Relaxed structures: amorphous SiO2/HfO2 with an oxide layer of 50% Tc and 50% Ti

Each slab has the added oxide between SiO2 below and HfO2 above. Learned potentials melted, quenched and relaxed it. DFT then relaxed only its middle, for up to 12 steps.

A slab (Hf24O118Si24Tc4Ti4), relaxed in r2SCAN:
174
Lattice="10.5 0 0 0 10.5 0 0 0 31" pbc="T T F"
O 0.204 5.249 5.44
O 2.096 7.242 5.574
O 9.776 2.42 5.695
O 7.091 1.838 5.841
O 10 7.893 5.796
O 7.37 8.236 5.779
O 4.869 7.239 5.91
O 8.949 10.359 5.904
Si 0.604 6.722 6.061
Si 8.625 1.405 6.327
Si 10.411 3.842 6.277
O 4.255 3.054 6.445
Si 3.409 7.758 6.418
Si 8.78 8.806 6.377
O 3.461 9.398 6.443
Si 6.324 7.329 6.631
Si 5.748 2.313 6.728
O 7.015 5.874 6.82
O 1.421 3.504 6.86
O 5.224 0.851 7.249
O 9.135 4.276 7.19
O 2.651 1.291 7.436
Si 2.862 2.906 7.367
Si 3.783 0.12 7.474
O 6.499 3.457 7.6
Si 7.624 4.631 7.644
O 0.657 6.54 7.678
O 3.221 7.095 7.896
O 8.755 1.414 7.97
O 8.639 8.682 8.026
O 6.136 8.044 8.095
Si 1.826 6.92 8.72
O 3.176 3.6 8.825
O 3.758 9.966 8.935
Si 7.291 8.768 8.985
O 1.553 8.509 9.088
O 7.843 4.937 9.208
O 7.026 10.352 9.233
Si 8.544 0.652 9.399
O 0.681 3.576 9.707
O 1.987 5.832 9.835
Si 2.166 4.222 9.943
Si 2.483 9.538 9.941
O 9.447 9.972 10.094
O 9.033 1.899 10.339
O 7.803 8.009 10.331
O 1.887 0.492 10.427
Si 10.106 3.025 10.807
Si 7.672 4.54 10.771
O 6.765 3.156 10.982
Si 9.163 8.629 11.006
O 0.011 7.698 11.104
O 9.168 4.232 11.344
O 2.837 4.109 11.394
O 2.528 8.665 11.371
O 6.945 5.66 11.689
Si 1.379 1.018 11.882
O 4.478 2.045 11.908
O 0.648 2.454 11.913
Si 1.34 7.742 12.106
Si 5.939 2.689 12.281
O 0.244 0.071 12.427
O 1.882 6.293 12.525
O 4.441 5.891 12.6
O 8.818 8.969 12.561
Si 2.996 5.126 12.668
O 2.603 0.928 12.972
Si 5.963 5.513 12.995
O 6.198 1.384 13.3
O 5.934 3.911 13.335
Si 10.098 9.505 13.426
Tc 4.348 0.976 13.546
O 0.768 8.37 13.506
O 4.598 9.848 13.76
O 2.852 4.213 13.977
O 6.522 6.307 14.273
O 9.67 10.206 14.779
O 4.033 1.798 15.027
O 8.419 2.963 15.065
O 9.756 6.213 15.591
Ti 2.949 3.541 15.717
Ti 7.242 6.479 15.948
O 7.949 8.25 15.957
O 1.161 3.668 16.131
Ti 8.809 9.719 16.319
O 4.058 4.71 16.399
O 3.634 7.665 16.44
O 7.757 0.861 16.497
Tc 7.789 2.615 16.567
O 7.445 4.759 16.575
O 0.234 8.64 16.585
O 6.078 2.794 16.983
Tc 10.471 6.916 16.962
O 5.439 9.622 17.115
O 0.255 1.105 17.196
O 5.983 6.645 17.195
O 1.401 6.132 17.269
O 2.894 2.493 17.452
Ti 1.089 2.674 17.642
Tc 4.05 8.803 17.602
O 2.681 9.919 17.598
Hf 5.555 4.745 17.689
O 8.866 2.952 17.938
O 9.086 9.651 18.127
O 9.224 6.605 18.167
Hf 0.758 10.049 18.392
O 1.059 8.18 19.135
O 1.3 3.755 19.234
O 4.255 8.092 19.18
O 4.374 4.287 19.283
O 1.713 1.097 19.449
O 4.648 1.182 19.408
O 6.89 4.624 19.476
O 6.912 8.043 19.647
Hf 3.333 2.559 19.67
O 7.465 1.05 19.818
Hf 8.097 6.37 19.995
Hf 8.216 9.616 19.995
Hf 8.246 2.949 20.093
O 10.136 10.207 20.301
O 9.344 4.822 20.411
O 9.272 7.814 20.775
Hf 5.658 0.961 21.109
O 9.892 2.455 21.051
Hf 0.661 4.33 21.058
Hf 0.748 8.031 21.058
Hf 5.455 4.596 21.179
Hf 5.431 8.05 21.169
Hf 0.82 0.998 21.258
O 4.479 6.294 21.314
O 4.512 2.762 21.385
O 4.593 9.79 21.359
O 1.413 6.176 21.494
O 1.937 2.745 21.598
O 7.039 2.91 21.632
O 7.025 6.178 21.655
O 1.727 9.698 21.708
O 7.113 9.749 21.68
O 0.591 0.988 23.309
O 5.839 0.987 23.31
O 0.59 4.486 23.307
O 5.839 4.487 23.312
O 0.589 7.992 23.308
O 5.84 7.986 23.308
O 3.119 0.991 23.504
O 8.368 0.984 23.509
O 3.118 4.49 23.506
O 8.366 4.484 23.506
O 3.117 7.992 23.501
O 8.367 7.988 23.507
Hf 2.004 2.74 23.792
Hf 7.253 2.734 23.795
Hf 2.004 6.242 23.789
Hf 7.253 6.236 23.794
Hf 2.001 9.741 23.79
Hf 7.253 9.737 23.795
Hf 4.587 0.988 24.895
Hf 9.841 0.986 24.897
Hf 4.59 4.489 24.897
Hf 9.84 4.485 24.892
Hf 4.587 7.99 24.892
Hf 9.84 7.989 24.895
O 0.635 2.74 25.265
O 3.442 2.741 25.321
O 5.884 2.737 25.269
O 8.693 2.737 25.322
O 0.636 6.241 25.262
O 3.444 6.242 25.316
O 5.886 6.241 25.268
O 8.695 6.236 25.317
O 0.631 9.741 25.265
O 3.437 9.741 25.32
O 5.878 9.737 25.263
O 8.689 9.737 25.328

A slab (Hf24O118Si24Tc4Ti4), relaxed in r2SCAN:
174
Lattice="10.5 0 0 0 10.5 0 0 0 31" pbc="T T F"
O 7.592 0.254 5.467
O 5.003 0.852 5.457
O 8.409 8.034 5.472
O 2.281 0.068 5.743
O 10.147 10.115 5.693
O 7.334 5.437 5.844
O 4.732 4.597 5.907
O 6.743 2.852 6.012
Si 8.635 9.6 5.994
Si 6.46 1.243 6.127
O 3.147 2.494 6.21
O 2.041 4.934 6.18
Si 3.574 0.929 6.255
O 9.927 5.965 6.277
Si 8.407 6.592 6.303
Si 6.264 4.363 6.462
Si 3.355 4.049 6.595
Si 0.918 10.482 6.641
Si 0.693 5.272 7.048
O 0.814 1.424 7.364
O 8.428 9.501 7.604
O 3.861 0.274 7.731
O 6.341 0.931 7.72
O 0.218 3.897 7.713
O 7.872 6.981 7.795
O 0.94 9.397 7.845
O 5.873 8.886 7.91
O 6.105 4.55 8.094
O 3.555 4.084 8.221
O 1.153 6.205 8.276
Si 7.405 8.448 8.299
Si 5.293 10.36 8.372
Si 0.314 2.493 8.454
O 9.287 2.164 8.847
Si 4.897 4.13 9.134
Si 0.85 9.323 9.442
O 1.213 2.408 9.803
O 5.063 2.661 9.842
Si 0.651 6.358 9.807
O 7.735 8.732 9.859
O 5.045 10.305 9.939
O 0.271 7.915 9.959
O 0.012 0.046 10.1
O 9.806 5.552 10.102
O 2.303 9.473 10.161
Si 8.582 2.406 10.295
O 7.985 3.897 10.417
O 4.884 5.184 10.379
O 7.28 1.536 10.617
O 7.352 6.412 10.743
Si 0.555 1.379 10.9
O 1.717 5.762 10.896
Si 8.506 5.294 11.005
Si 5.89 2.189 11.178
Si 7.361 7.983 11.235
O 9.71 2.09 11.446
Si 5.096 9.999 11.52
O 5.989 8.691 11.734
Si 2.252 9.861 11.737
O 1.687 0.883 11.937
Si 5.053 4.895 11.994
O 5.392 0.971 12.124
O 5.856 3.481 12.16
Si 1.969 5.043 12.325
O 3.724 9.626 12.28
O 3.529 4.748 12.522
O 1.247 8.892 12.548
O 8.779 5.234 12.608
O 8.216 7.934 12.596
O 1.138 3.795 12.939
O 5.801 5.958 12.949
O 1.433 6.069 13.523
Hf 7.588 6.384 13.715
Ti 1.491 7.849 13.976
Ti 0.693 4.347 14.696
O 3.121 7.991 14.652
O 9.327 0.069 14.825
O 7.524 4.655 15.135
O 5.715 8.089 15.057
O 0.199 8.163 15.174
O 10.45 2.558 15.33
O 8.176 7.253 15.417
O 10.218 5.647 15.497
Tc 10.198 0.929 15.943
O 1.994 4.266 15.866
Si 9.676 7.139 15.948
O 7.614 2.085 16.117
Tc 4.401 7.85 16.056
O 4.087 6.111 16.195
O 1.184 0.099 16.26
O 3.531 9.477 16.545
Tc 7.652 3.708 16.581
O 2.099 7.423 17.338
O 9.449 0.842 17.49
O 9.134 4.051 17.458
Hf 2.509 5.324 17.487
O 9.804 7.508 17.497
O 6.349 4.043 17.598
Ti 2.071 9.142 17.6
O 5.139 7.94 17.669
O 5.23 0.616 17.957
O 3.718 3.949 18.245
O 1.015 5.264 18.89
O 0.625 9.589 19.044
O 3.17 1.596 19.187
O 3.114 9.158 19.175
O 0.578 2.374 19.312
O 8.523 2.423 19.449
O 5.856 5.988 19.375
O 3.4 6.103 19.38
Hf 9.734 7.835 19.441
O 8.524 9.493 19.399
Tc 4.775 0.907 19.529
O 8.842 5.95 19.503
O 5.503 2.576 19.625
Hf 9.882 4.097 19.573
Hf 9.818 0.734 19.655
Ti 4.713 4.501 19.653
Hf 4.705 7.721 19.722
O 5.488 9.601 19.815
O 0.872 7.562 20.673
Hf 1.97 2.336 20.82
Hf 1.966 5.821 20.812
Hf 1.99 9.389 20.845
Hf 7.213 2.578 20.946
Hf 7.341 5.98 20.879
Hf 7.216 9.496 20.952
O 0.847 0.621 21.104
O 6.122 0.842 21.069
O 0.85 4.134 21.135
O 3.43 4.123 21.116
O 6.151 4.303 21.114
O 6.186 7.692 21.135
O 3.445 0.548 21.287
O 8.683 4.175 21.331
O 3.37 7.729 21.348
O 8.667 7.759 21.32
O 8.641 0.675 21.357
O 2.278 2.426 22.971
O 7.527 2.429 22.982
O 2.275 5.93 22.976
O 7.522 5.932 22.988
O 2.274 9.421 22.971
O 7.521 9.425 22.984
O 4.807 2.425 23.172
O 10.054 2.427 23.177
O 4.805 5.925 23.169
O 10.051 5.927 23.176
O 4.803 9.423 23.178
O 10.05 9.422 23.18
Hf 3.693 0.674 23.455
Hf 8.942 0.675 23.466
Hf 3.691 4.175 23.454
Hf 8.939 4.176 23.469
Hf 3.688 7.673 23.457
Hf 8.935 7.675 23.471
Hf 1.031 2.423 24.56
Hf 6.276 2.424 24.566
Hf 1.026 5.924 24.562
Hf 6.271 5.924 24.569
Hf 1.03 9.421 24.561
Hf 6.275 9.423 24.569
O 2.325 0.671 24.925
O 7.572 0.676 24.937
O 2.325 4.17 24.928
O 7.571 4.172 24.944
O 2.325 7.676 24.935
O 7.571 7.679 24.949
O 5.129 0.675 24.988
O 10.384 0.675 24.989
O 5.128 4.177 24.986
O 10.384 4.177 24.991
O 5.128 7.671 24.988
O 10.382 7.672 24.993

A slab (Hf24O118Si24Tc4Ti4), relaxed in r2SCAN:
174
Lattice="10.5 0 0 0 10.5 0 0 0 31" pbc="T T F"
O 1.678 7.81 5.339
O 2.26 10.498 5.572
O 1.025 2.388 5.781
O 1.518 5.007 5.837
O 9.948 6.637 5.804
O 4.038 8.484 5.991
O 7.526 5.428 6.11
Si 1.042 6.544 6.12
Si 2.509 8.99 6.097
Si 2.102 1.363 6.447
O 3.497 2.172 6.437
O 5.747 3.474 6.512
O 9.637 4.157 6.53
O 5.216 6.1 6.472
O 5.687 0.768 6.597
Si 0.705 3.779 6.556
Si 9.001 5.64 6.658
Si 6.244 4.941 6.957
Si 4.938 7.596 6.999
Si 4.978 2.168 7.051
O 6.199 8.6 7.272
O 2.074 9.091 7.65
O 1.365 6.654 7.719
Si 6.011 10.142 7.738
O 1.629 1.094 7.995
O 0.963 3.523 8.159
O 8.922 6.267 8.15
O 7.383 0.137 8.406
O 4.189 7.248 8.368
O 9.574 1.588 8.455
O 6.573 4.87 8.565
Si 1.471 7.997 8.645
O 4.911 2.234 8.694
Si 0.591 2.062 8.799
O 4.709 10.22 8.764
O 10.448 8.305 9.072
Si 8.236 1.189 9.274
O 7.428 2.547 9.33
Si 9.447 7.06 9.482
Si 4.476 1.011 9.733
Si 7.031 3.989 9.836
Si 3.8 7.206 9.906
O 2.308 7.808 9.999
O 3.801 5.639 10.225
O 3.016 0.825 10.44
O 0.822 2.196 10.37
O 8.216 7.696 10.365
O 10.226 6.024 10.525
O 8.642 0.629 10.736
O 5.765 3.86 10.784
O 8.212 4.533 10.774
O 4.747 8.005 10.914
O 5.496 1.059 11.004
Si 4.445 4.595 11.228
Si 1.661 1.147 11.27
O 3.311 3.482 11.456
O 0.633 10.424 11.519
Si 9.372 5.209 11.67
Si 9.591 0.24 11.995
Ti 8.05 7.923 12.178
Si 4.808 8.359 12.501
Si 5.211 0.785 12.582
O 10.108 4.075 12.61
O 4.839 5.288 12.635
O 9.019 9.379 12.64
O 1.884 1.832 12.731
O 8.763 6.327 12.686
O 4.362 9.905 12.705
Si 3.077 2.9 12.947
O 6.374 8.114 12.861
O 9.646 1.484 13.054
O 4.369 1.988 13.318
O 3.785 7.482 13.394
O 6.523 0.646 13.497
Si 9.82 2.927 13.746
O 2.792 4.184 13.905
Ti 3.836 5.741 14.044
O 0.763 8.441 14.443
O 8.638 3.292 14.739
O 0.618 2.864 14.949
Ti 6.175 0.889 15.312
O 5.04 5.07 15.291
O 8.52 7.727 15.267
O 2.619 6.691 15.525
O 5.9 2.679 15.631
Tc 1.476 7.952 15.868
O 5.937 7.468 15.998
O 7.726 0.997 16.149
O 4.982 10.28 16.144
O 7.613 5.302 16.4
Tc 7.504 7.031 16.402
Hf 7.74 2.959 16.554
O 3.437 3.095 16.69
Tc 0.879 3.358 16.686
O 2.188 9.369 16.695
Tc 4.766 4.153 16.815
O 1.61 4.824 16.922
O 0.285 7.316 16.864
O 9.773 3.771 16.995
O 4.277 5.508 17.729
Hf 3.882 9.946 17.726
O 1.237 2.143 17.934
O 6.034 3.62 17.857
O 7.844 7.617 18.049
O 8.257 2.454 18.414
O 4.538 1.207 18.486
O 4.425 8.276 18.487
O 2.681 10.477 19.688
O 2.997 5.479 19.812
O 6.383 5.536 19.772
O 9.546 5.781 19.776
Hf 4.551 6.756 19.787
O 6.509 0.273 19.904
O 9.928 0.782 20.02
Hf 7.948 6.906 19.999
Hf 1.355 1.587 20.06
Hf 7.985 1.712 20.136
Ti 4.697 1.402 20.219
O 3.206 2.504 20.689
O 5.994 2.658 20.659
O 0.823 3.394 20.716
O 6.153 7.829 20.68
O 8.47 8.622 20.93
O 3.667 7.817 21.195
O 8.368 3.33 21.282
O 0.909 8.578 21.254
Hf 6.491 4.432 21.45
Hf 2.697 4.451 21.363
Hf 9.912 4.72 21.351
Hf 2.682 9.394 21.455
Hf 6.538 9.574 21.451
Hf 9.956 9.825 21.475
O 4.645 0.142 21.777
O 1.207 0.617 21.912
O 4.643 5.247 21.879
O 8.051 5.817 21.924
O 8.108 0.445 21.981
O 1.134 5.605 22.014
O 2.876 4.475 23.59
O 6.378 4.475 23.591
O 9.878 4.477 23.593
O 2.877 9.725 23.579
O 6.375 9.728 23.579
O 9.878 9.731 23.577
O 2.876 1.751 23.773
O 6.377 1.752 23.777
O 9.877 1.756 23.775
O 2.877 6.999 23.784
O 6.378 7 23.783
O 9.878 7.002 23.773
Hf 1.126 0.637 24.061
Hf 4.625 0.635 24.059
Hf 8.127 0.638 24.06
Hf 1.126 5.885 24.074
Hf 4.627 5.885 24.075
Hf 8.128 5.884 24.075
Hf 2.877 3.217 25.169
Hf 6.377 3.217 25.171
Hf 9.877 3.218 25.173
Hf 2.877 8.474 25.166
Hf 6.378 8.474 25.165
Hf 9.878 8.472 25.16
O 1.128 4.511 25.546
O 4.626 4.511 25.544
O 8.126 4.511 25.547
O 1.126 9.763 25.532
O 4.625 9.764 25.533
O 8.123 9.764 25.529
O 1.127 2.068 25.592
O 4.625 2.069 25.59
O 8.127 2.069 25.593
O 1.122 7.324 25.595
O 4.628 7.324 25.598
O 8.131 7.325 25.595

A slab (Hf24O118Si24Tc4Ti4), relaxed in r2SCAN:
174
Lattice="10.5 0 0 0 10.5 0 0 0 31" pbc="T T F"
O 5.72 2.302 5.434
O 0.426 2.668 5.369
O 3.056 2.138 5.491
O 8.345 2.953 5.521
O 6.562 4.777 6
Si 6.883 3.196 6.129
Si 9.728 3.36 6.229
Si 4.426 1.811 6.282
Si 1.737 2.535 6.325
O 4.343 6.039 6.324
O 10.031 4.957 6.354
O 3.531 8.483 6.402
O 1.696 6.511 6.503
O 4.562 0.267 6.658
Si 3.181 6.99 6.904
Si 5.746 5.693 7.048
O 1.871 3.975 7.093
Si 0.891 5.282 7.194
O 1.403 1.349 7.401
O 6.633 6.939 7.536
Si 4.098 9.515 7.525
O 4.299 2.592 7.705
O 6.863 2.815 7.724
O 9.836 2.84 7.784
O 9.449 0.381 8.258
Si 0.095 1.511 8.356
O 5.412 4.876 8.41
O 10.277 8.097 8.369
O 5.341 8.984 8.414
Si 5.512 3.273 8.524
O 3.284 7.019 8.539
O 7.892 8.933 8.586
O 0.522 5.616 8.733
Si 6.588 8.017 8.741
O 2.936 9.624 8.677
Si 9.389 9.375 8.848
Si 0.249 7.017 9.525
Si 2.914 8.24 9.564
O 0.564 1.7 9.896
O 5.452 2.895 10.074
O 6.459 7.255 10.164
O 1.537 7.732 10.217
O 9.892 9.572 10.357
O 9.673 6.805 10.717
O 3.956 8.514 10.742
Si 0.71 1.539 11.492
Si 4.938 3.585 11.451
O 3.333 3.676 11.519
O 5.505 5.097 11.557
Si 6.238 6.531 11.614
O 2.01 0.571 11.872
Si 9.794 9.709 11.943
O 9.889 0.812 12.171
O 0.946 2.91 12.239
Si 9.02 7.102 12.187
Si 4.53 8.864 12.191
O 7.675 6.242 12.279
O 5.261 10.328 12.267
O 1.45 5.373 12.425
O 8.609 8.699 12.358
O 5.449 2.531 12.577
Si 2.162 3.92 12.625
O 5.471 7.614 12.571
O 0.605 9.088 12.705
Si 1.944 9.912 12.996
Si 5.589 1.084 13.243
O 3.246 9.008 13.17
O 9.994 6.782 13.416
Si 0.838 5.986 13.809
O 7.043 0.906 13.967
O 2.692 3.768 14.132
O 1.768 0.117 14.492
O 4.795 1.004 14.711
O 2.031 6.498 14.728
O 0.297 4.747 14.797
O 5.857 5.086 15.209
O 8.457 4.404 15.283
Tc 6.383 0.863 15.79
Hf 2.198 4.675 15.905
O 7.753 1.866 16.199
O 6.68 9.782 16.197
Tc 1.629 10.2 16.237
Tc 9.613 4.79 16.428
O 1.195 8.583 16.56
O 0.411 0.676 16.843
O 0.574 3.396 16.773
Tc 5.462 5.603 16.752
O 3.751 5.918 16.763
O 3.437 3.325 16.888
O 9.017 6.355 16.91
O 6.229 7.056 17.047
O 3.03 0.081 17.104
O 0.841 5.79 17.077
O 5.521 1.54 17.299
O 8.949 3.812 17.823
O 6.102 4.394 17.932
Hf 0.118 7.375 18.215
Ti 3.689 2.243 18.26
Hf 7.334 2.405 18.288
Ti 0.139 2.409 18.351
O 9.385 8.879 18.416
O 9.041 1.357 18.461
O 1.933 1.986 18.636
O 1.268 8.263 19.585
O 6.923 0.939 19.673
O 4.34 3.262 19.655
O 10.284 6.125 19.736
O 3.933 0.76 19.803
O 4.242 6.082 19.75
O 10.475 3.327 19.904
Hf 8.862 10.158 19.858
O 0.381 0.436 20.02
O 7.464 3.471 19.99
O 7.51 5.965 20.032
O 7.074 8.986 20.022
O 4.022 8.863 20.102
Hf 5.682 4.908 20.261
Hf 2.236 10.016 20.297
Ti 5.512 10.017 20.512
Ti 9.036 4.938 20.581
Hf 3.881 7.236 21.373
Hf 0.524 7.302 21.438
O 8.962 1.049 21.505
Hf 0.411 2.057 21.495
Hf 7.285 2.111 21.54
Hf 3.792 2.244 21.458
Hf 7.402 7.5 21.45
O 2.139 6.276 21.649
O 9.199 8.758 21.555
O 2.187 0.94 21.723
O 5.554 0.935 21.781
O 5.698 6.268 21.793
O 2.111 3.374 21.883
O 5.572 3.551 21.887
O 9.157 6.184 21.911
O 2.036 8.827 21.918
O 9.077 3.573 21.956
O 5.652 8.798 21.97
O 0.364 2.398 23.578
O 3.867 2.398 23.574
O 7.374 2.396 23.578
O 0.364 7.649 23.567
O 3.866 7.65 23.568
O 7.37 7.645 23.569
O 0.362 4.923 23.769
O 3.864 4.922 23.771
O 7.367 4.922 23.77
O 0.364 10.176 23.761
O 3.868 10.176 23.763
O 7.367 10.173 23.759
Hf 2.114 9.062 24.047
Hf 9.116 9.056 24.047
Hf 2.112 3.809 24.06
Hf 5.615 3.81 24.061
Hf 9.114 3.805 24.064
Hf 5.616 9.059 24.051
Hf 0.364 1.141 25.157
Hf 3.867 1.145 25.156
Hf 7.368 1.138 25.157
Hf 0.363 6.397 25.153
Hf 3.863 6.398 25.154
Hf 7.365 6.395 25.156
O 2.117 2.436 25.531
O 5.614 2.436 25.531
O 9.116 2.433 25.539
O 2.112 7.689 25.52
O 5.611 7.69 25.526
O 9.115 7.688 25.525
O 2.112 5.248 25.584
O 9.113 5.246 25.587
O 5.615 5.25 25.583
O 2.115 10.494 25.576
O 5.62 10.494 25.579
O 9.114 10.489 25.577

A slab (Hf24O118Si24Tc4Ti4), relaxed in r2SCAN:
174
Lattice="10.5 0 0 0 10.5 0 0 0 31" pbc="T T F"
O 8.34 2.939 5.389
O 9.342 5.638 5.629
O 2.795 9.296 5.82
O 4.373 0.968 5.977
O 0.444 3.66 5.988
O 0.24 7.899 5.953
Si 9.357 4.074 6.075
O 2.63 5.498 6.094
O 7.881 7.636 6.35
O 5.598 9.187 6.4
O 5.832 3.13 6.518
Si 9.432 7.019 6.496
Si 4.148 9.952 6.525
O 2.979 3.093 6.594
Si 1.805 4.212 6.719
O 5.072 6.774 6.687
Si 1.552 8.604 6.692
Si 4.413 2.364 6.826
Si 7.42 2.819 6.798
Si 6.339 7.835 6.964
Si 3.541 6.37 7.142
O 8.438 3.956 7.474
O 2.469 7.542 7.557
O 0.802 9.751 7.556
O 7.462 1.465 7.731
O 9.897 6.681 8.037
O 3.784 10.035 8.117
O 1.189 4.68 8.176
O 4.423 2.023 8.414
O 3.766 5.393 8.417
O 6.7 7.83 8.541
Si 0.62 0.262 8.795
O 9.77 1.144 8.782
O 1.883 1.278 8.796
Si 3.447 0.871 8.979
Si 0.252 5.694 9.037
Si 8.202 1.289 9.185
O 5.733 4.035 9.749
Si 4.472 5.056 9.823
O 7.949 2.688 9.92
O 9.644 4.913 9.903
O 1.085 6.601 10.093
Si 6.46 7.417 10.1
O 0.661 9.856 10.124
O 5.199 6.422 10.294
O 7.892 0.237 10.409
O 3.737 0.704 10.54
O 7.933 6.925 10.584
Si 6.859 3.482 10.777
O 3.27 4.478 10.778
Si 8.806 5.654 11.079
O 6.01 8.621 11.06
O 7.7 4.609 11.594
Si 0.925 6.772 11.709
Si 0.672 9.792 11.729
O 6.133 2.521 11.853
Si 8.218 0.235 12.024
Si 3.424 0.533 12.113
O 9.971 6.122 12.13
O 0.949 8.296 12.18
O 1.837 0.243 12.326
O 9.707 10.179 12.272
Si 3.124 4.816 12.381
O 2.24 6.169 12.411
Si 5.759 9.044 12.604
O 4.351 9.833 12.638
O 8.39 1.734 12.754
O 4.695 4.699 12.812
O 7.081 9.987 12.866
O 3.819 1.85 12.972
Ti 5.181 2.971 13.365
O 2.434 3.989 13.632
O 5.648 7.946 13.777
O 7.159 3.768 13.901
O 9.797 3.553 14.322
Tc 8.391 2.658 14.36
O 5.964 1.39 14.57
O 9.259 0.868 15.006
O 8.824 7.147 15.077
O 4.915 3.645 15.203
Ti 3.235 4.357 15.254
O 3.596 6.14 15.374
Ti 5.088 7.179 15.409
O 4.345 9.791 15.423
O 6.335 5.858 15.479
O 1.531 0.99 15.552
O 0.253 9.109 15.662
Tc 5.582 0.323 15.922
Tc 0.083 0.252 15.975
O 0.477 5.734 15.954
O 7.823 2.693 16.077
O 6.951 9.924 16.224
Ti 6.625 4.357 16.369
Tc 9.514 6.425 16.405
O 2.502 3.405 16.623
O 8.429 5.157 16.959
O 5.153 7.811 17.104
O 5.032 1.106 17.392
O 5.506 4.172 17.633
O 10.244 0.542 17.668
O 9.803 7.613 17.684
Si 2.074 3.139 18.136
O 0.489 3.456 18.303
O 2.572 1.757 18.931
Hf 5.108 7.898 19.107
O 2.841 4.122 19.201
O 6.346 6.161 19.17
O 5.977 9.769 19.231
O 3.499 9.396 19.419
O 8.402 2.577 19.497
Hf 4.913 4.637 19.518
O 8.556 9.611 19.452
Hf 4.596 0.729 19.55
O 3.798 6.406 19.551
Hf 9.662 0.878 19.72
O 9.152 6.019 19.712
O 5.297 2.619 19.785
Hf 9.851 8.04 19.758
Hf 9.893 4.092 19.916
O 0.46 9.872 20.207
O 1.171 7.515 20.357
O 0.362 2.175 20.659
Hf 2.252 2.754 20.924
Hf 7.443 6.131 20.935
Hf 7.034 2.59 21.05
O 0.981 4.59 21.002
Hf 2.414 6.06 21.001
O 6.204 7.848 20.983
Hf 2.257 9.388 20.957
Hf 7.178 9.639 20.983
O 6.204 4.504 21.109
O 5.979 0.773 21.215
O 3.194 0.845 21.312
O 8.555 0.821 21.452
O 8.616 4.241 21.518
O 3.555 4.334 21.509
O 8.735 7.899 21.452
O 3.351 7.832 21.614
O 2.22 2.597 23.136
O 7.471 2.597 23.127
O 2.221 6.096 23.138
O 7.472 6.096 23.127
O 2.22 9.599 23.137
O 7.471 9.598 23.127
O 4.746 2.592 23.332
O 9.998 2.594 23.327
O 4.746 6.092 23.33
O 9.999 6.094 23.325
O 4.746 9.593 23.332
O 9.997 9.592 23.328
Hf 3.633 0.843 23.624
Hf 8.885 0.843 23.612
Hf 3.633 4.342 23.623
Hf 8.885 4.343 23.611
Hf 3.634 7.842 23.622
Hf 8.885 7.842 23.611
Hf 0.968 2.592 24.72
Hf 6.222 2.592 24.714
Hf 0.967 6.092 24.719
Hf 6.221 6.091 24.713
Hf 0.968 9.592 24.72
Hf 6.222 9.591 24.714
O 2.262 0.846 25.096
O 5.075 0.842 25.145
O 7.515 0.845 25.084
O 10.321 0.843 25.14
O 2.262 4.343 25.095
O 5.075 4.342 25.145
O 7.514 4.345 25.082
O 10.321 4.344 25.141
O 2.263 7.845 25.093
O 5.074 7.841 25.145
O 7.514 7.844 25.081
O 10.32 7.841 25.142
